Relaxed structures from a DFT study of CCHCO adsorbed on Ni(111)

They can include metastable forms and reference structures, such as a clean host or a free molecule. Learned potentials proposed many of the starting structures, and made any amorphous part.

A slab (C3HNi64O, net moment 37.5 μB), relaxed in rev-vdW-DF2 with the first 32 atoms held:
69
Lattice="9.8909 0 0 -4.9455 8.5658 0 0 0 22.5" pbc="T T F"
Ni 0 0 6
Ni 2.473 0 6
Ni 4.946 0 6
Ni 7.418 0 6
Ni -1.236 2.141 6
Ni 1.236 2.141 6
Ni 3.709 2.141 6
Ni 6.182 2.141 6
Ni -2.473 4.283 6
Ni 0 4.283 6
Ni 2.473 4.283 6
Ni 4.946 4.283 6
Ni -3.709 6.424 6
Ni -1.236 6.424 6
Ni 1.236 6.424 6
Ni 3.709 6.424 6
Ni 0 1.428 8.019
Ni 2.473 1.428 8.019
Ni 4.946 1.428 8.019
Ni 7.418 1.428 8.019
Ni -1.236 3.569 8.019
Ni 1.236 3.569 8.019
Ni 3.709 3.569 8.019
Ni 6.182 3.569 8.019
Ni -2.473 5.71 8.019
Ni 0 5.71 8.019
Ni 2.473 5.71 8.019
Ni 4.946 5.71 8.019
Ni -3.709 7.852 8.019
Ni -1.236 7.852 8.019
Ni 1.236 7.852 8.019
Ni 3.709 7.852 8.019
Ni 1.246 0.715 10.023
Ni 3.714 0.712 10.033
Ni 6.185 0.704 10.021
Ni 8.657 0.712 10.03
Ni 4.949 2.849 10.034
Ni 0.001 2.859 10.02
Ni 7.421 2.857 10.02
Ni -1.234 5 10.026
Ni 3.713 4.983 10.044
Ni 6.173 4.983 10.041
Ni -2.47 7.131 10.025
Ni 0.001 7.149 10.046
Ni 2.475 7.13 10.028
Ni 4.95 7.13 10.027
Ni 2.479 2.863 10.051
Ni 1.252 4.991 10.06
Ni -1.224 2.138 12.022
Ni 1.185 2.127 12.005
Ni -2.471 4.278 12.023
Ni -0.025 4.283 12.024
Ni -1.238 6.423 12.029
Ni 1.224 6.438 12.024
Ni 3.727 6.444 12.013
Ni 6.184 6.402 12.028
Ni -2.501 8.527 12.013
Ni 2.516 8.543 12.03
Ni -4.936 8.556 12.026
Ni 3.629 2.122 12.078
Ni 6.256 2.12 12.05
Ni 2.426 4.337 12.14
Ni 4.959 4.259 12.125
Ni 0.028 8.539 12.149
C 5.043 1.444 13.234
C 3.945 3.546 13.598
C 4.253 2.217 14.102
O 3.023 4.293 14.064
H 3.717 1.824 14.976

A slab (C3HNi64O, net moment 37.7 μB), relaxed in rev-vdW-DF2 with the first 32 atoms held:
69
Lattice="9.8909 0 0 -4.9455 8.5658 0 0 0 22.5" pbc="T T F"
Ni 0 0 6
Ni 2.473 0 6
Ni 4.946 0 6
Ni 7.418 0 6
Ni -1.236 2.141 6
Ni 1.236 2.141 6
Ni 3.709 2.141 6
Ni 6.182 2.141 6
Ni -2.473 4.283 6
Ni 0 4.283 6
Ni 2.473 4.283 6
Ni 4.946 4.283 6
Ni -3.709 6.424 6
Ni -1.236 6.424 6
Ni 1.236 6.424 6
Ni 3.709 6.424 6
Ni 0 1.428 8.019
Ni 2.473 1.428 8.019
Ni 4.946 1.428 8.019
Ni 7.418 1.428 8.019
Ni -1.236 3.569 8.019
Ni 1.236 3.569 8.019
Ni 3.709 3.569 8.019
Ni 6.182 3.569 8.019
Ni -2.473 5.71 8.019
Ni 0 5.71 8.019
Ni 2.473 5.71 8.019
Ni 4.946 5.71 8.019
Ni -3.709 7.852 8.019
Ni -1.236 7.852 8.019
Ni 1.236 7.852 8.019
Ni 3.709 7.852 8.019
Ni 1.243 0.717 10.027
Ni 6.178 0.701 10.044
Ni 8.658 0.717 10.028
Ni 2.479 2.85 10.032
Ni 4.949 2.848 10.031
Ni 7.421 2.849 10.03
Ni 0.004 2.867 10.043
Ni -1.226 4.988 10.046
Ni 1.233 4.989 10.044
Ni 3.707 4.995 10.031
Ni 6.188 4.994 10.03
Ni -2.466 7.132 10.037
Ni 0.002 7.131 10.017
Ni 2.482 7.142 10.01
Ni 4.95 7.14 10.025
Ni 3.725 0.7 10.05
Ni 0.004 0.004 12.025
Ni 2.443 0.024 12.02
Ni 7.457 0.014 12.022
Ni -1.231 2.143 12.025
Ni 1.238 2.15 12.031
Ni 3.717 2.132 12.034
Ni 6.181 2.132 12.032
Ni 2.49 4.271 12.033
Ni 4.941 4.271 12.029
Ni 7.389 4.253 12.022
Ni 1.31 6.418 12.027
Ni 3.728 6.42 12.024
Ni 6.144 6.422 12.022
Ni -1.329 6.399 12.069
Ni 4.96 -0.001 12.159
Ni 0.01 4.273 12.193
C 0.047 7.054 13.194
C -0.294 4.755 14.016
C -0.623 6.201 14.08
O -0.325 3.946 14.907
H -1.231 6.542 14.928

A slab (C3HNi64O, net moment 37.9 μB), relaxed in rev-vdW-DF2 with the first 32 atoms held:
69
Lattice="9.8909 0 0 -4.9455 8.5658 0 0 0 22.5" pbc="T T F"
Ni 0 0 6
Ni 2.473 0 6
Ni 4.946 0 6
Ni 7.418 0 6
Ni -1.236 2.141 6
Ni 1.236 2.141 6
Ni 3.709 2.141 6
Ni 6.182 2.141 6
Ni -2.473 4.283 6
Ni 0 4.283 6
Ni 2.473 4.283 6
Ni 4.946 4.283 6
Ni -3.709 6.424 6
Ni -1.236 6.424 6
Ni 1.236 6.424 6
Ni 3.709 6.424 6
Ni 0 1.428 8.019
Ni 2.473 1.428 8.019
Ni 4.946 1.428 8.019
Ni 7.418 1.428 8.019
Ni -1.236 3.569 8.019
Ni 1.236 3.569 8.019
Ni 3.709 3.569 8.019
Ni 6.182 3.569 8.019
Ni -2.473 5.71 8.019
Ni 0 5.71 8.019
Ni 2.473 5.71 8.019
Ni 4.946 5.71 8.019
Ni -3.709 7.852 8.019
Ni -1.236 7.852 8.019
Ni 1.236 7.852 8.019
Ni 3.709 7.852 8.019
Ni 1.246 0.708 10.026
Ni 3.713 0.709 10.03
Ni 6.186 0.707 10.028
Ni 8.659 0.709 10.019
Ni 0.004 2.853 10.032
Ni 2.476 2.866 10.048
Ni 4.948 2.851 10.027
Ni -1.235 4.992 10.043
Ni 1.238 4.992 10.016
Ni 3.706 4.991 10.037
Ni 6.189 4.987 10.046
Ni -2.457 7.126 10.037
Ni 0.002 7.126 10.038
Ni 2.483 7.133 10.011
Ni 4.953 7.127 10.024
Ni 7.422 2.871 10.063
Ni 4.944 0 12.028
Ni 7.428 0.001 12.021
Ni 1.255 2.086 12.019
Ni 3.712 2.13 12.033
Ni 6.167 2.117 12.028
Ni 8.647 2.077 12.011
Ni 4.927 4.267 12.021
Ni 3.739 6.437 12.022
Ni 6.17 6.442 12.014
Ni 1.271 6.476 12.045
Ni -2.458 8.549 12.03
Ni -4.937 8.556 12.023
Ni -0.024 4.189 12.068
Ni 2.504 4.277 12.148
Ni 7.352 4.267 12.142
Ni -1.22 6.414 12.124
C 1.26 5.081 13.224
C -1.106 5.18 13.602
O -2.21 4.74 14.066
C 0.201 4.79 14.102
H 0.28 4.133 14.978

A slab (C3HNi64O, net moment 37.7 μB), relaxed in rev-vdW-DF2 with the first 32 atoms held:
69
Lattice="9.8909 0 0 -4.9455 8.5658 0 0 0 22.5" pbc="T T F"
Ni 0 0 6
Ni 2.473 0 6
Ni 4.946 0 6
Ni 7.418 0 6
Ni -1.236 2.141 6
Ni 1.236 2.141 6
Ni 3.709 2.141 6
Ni 6.182 2.141 6
Ni -2.473 4.283 6
Ni 0 4.283 6
Ni 2.473 4.283 6
Ni 4.946 4.283 6
Ni -3.709 6.424 6
Ni -1.236 6.424 6
Ni 1.236 6.424 6
Ni 3.709 6.424 6
Ni 0 1.428 8.019
Ni 2.473 1.428 8.019
Ni 4.946 1.428 8.019
Ni 7.418 1.428 8.019
Ni -1.236 3.569 8.019
Ni 1.236 3.569 8.019
Ni 3.709 3.569 8.019
Ni 6.182 3.569 8.019
Ni -2.473 5.71 8.019
Ni 0 5.71 8.019
Ni 2.473 5.71 8.019
Ni 4.946 5.71 8.019
Ni -3.709 7.852 8.019
Ni -1.236 7.852 8.019
Ni 1.236 7.852 8.019
Ni 3.709 7.852 8.019
Ni 1.246 0.711 10.034
Ni 3.716 0.708 10.035
Ni 6.194 0.71 10.025
Ni 8.676 0.704 10.041
Ni 0.002 2.847 10.021
Ni 4.941 2.84 10.047
Ni 7.42 2.847 10.025
Ni 2.485 2.852 10.02
Ni -1.234 4.987 10.02
Ni 1.243 4.989 10.03
Ni 3.72 4.992 10.029
Ni 0.001 7.135 10.023
Ni 2.484 7.136 10.028
Ni 4.96 7.139 10.044
Ni 6.184 5.005 10.06
Ni -2.475 7.13 10.052
Ni -1.227 2.133 12.023
Ni 6.191 2.127 12.027
Ni 1.229 2.202 12.049
Ni -2.453 4.251 12.024
Ni 0.002 4.28 12.021
Ni 2.479 4.318 12.029
Ni 4.95 4.253 12.025
Ni -1.184 6.374 12.007
Ni 1.25 6.423 12.026
Ni 3.691 6.417 12.015
Ni 0.059 8.547 12.014
Ni 2.501 8.565 12.029
Ni 0.024 0.009 12.12
Ni 6.167 6.348 12.14
Ni -2.405 8.49 12.077
Ni 3.725 2.165 12.152
C 2.417 1.481 13.235
C -3.799 8.045 13.597
C 2.138 0.415 14.106
O 5.904 6.874 14.066
H 2.734 0.153 14.989

A slab (C3HNi64O, net moment 37.7 μB), relaxed in rev-vdW-DF2 with the first 32 atoms held:
69
Lattice="9.8909 0 0 -4.9455 8.5658 0 0 0 22.5" pbc="T T F"
Ni 0 0 6
Ni 2.473 0 6
Ni 4.946 0 6
Ni 7.418 0 6
Ni -1.236 2.141 6
Ni 1.236 2.141 6
Ni 3.709 2.141 6
Ni 6.182 2.141 6
Ni -2.473 4.283 6
Ni 0 4.283 6
Ni 2.473 4.283 6
Ni 4.946 4.283 6
Ni -3.709 6.424 6
Ni -1.236 6.424 6
Ni 1.236 6.424 6
Ni 3.709 6.424 6
Ni 0 1.428 8.019
Ni 2.473 1.428 8.019
Ni 4.946 1.428 8.019
Ni 7.418 1.428 8.019
Ni -1.236 3.569 8.019
Ni 1.236 3.569 8.019
Ni 3.709 3.569 8.019
Ni 6.182 3.569 8.019
Ni -2.473 5.71 8.019
Ni 0 5.71 8.019
Ni 2.473 5.71 8.019
Ni 4.946 5.71 8.019
Ni -3.709 7.852 8.019
Ni -1.236 7.852 8.019
Ni 1.236 7.852 8.019
Ni 3.709 7.852 8.019
Ni 1.232 0.711 10.021
Ni 3.718 0.707 10.017
Ni 6.19 0.702 10.029
Ni 2.476 2.847 10.031
Ni 4.953 2.847 10.024
Ni 7.426 2.848 10.028
Ni -0.002 2.854 10.032
Ni -1.238 5.006 10.046
Ni 1.236 4.994 10.03
Ni 3.716 4.994 10.028
Ni 6.186 4.997 10.035
Ni -2.465 7.135 10.04
Ni -0.011 7.129 10.046
Ni 2.473 7.134 10.03
Ni 4.952 7.136 10.041
Ni 8.671 0.698 10.053
Ni 2.488 0.063 12.036
Ni 3.72 2.143 12.022
Ni 6.184 2.123 12.028
Ni 8.654 2.129 12.031
Ni 1.232 2.182 12.026
Ni 4.93 4.241 12.019
Ni 7.427 4.234 12.02
Ni 0.001 4.28 12.029
Ni 2.471 4.281 12.028
Ni 1.228 6.422 12.033
Ni 3.672 6.404 12.021
Ni 0 8.563 12.023
Ni 2.478 8.558 12.031
Ni 6.16 6.316 12.079
Ni 0.002 0.007 12.156
Ni -1.228 6.417 12.19
C -3.63 7.839 13.205
C -1.801 6.392 14.014
C -3.219 6.826 14.08
O -1.108 5.967 14.902
H 6.074 6.456 14.923
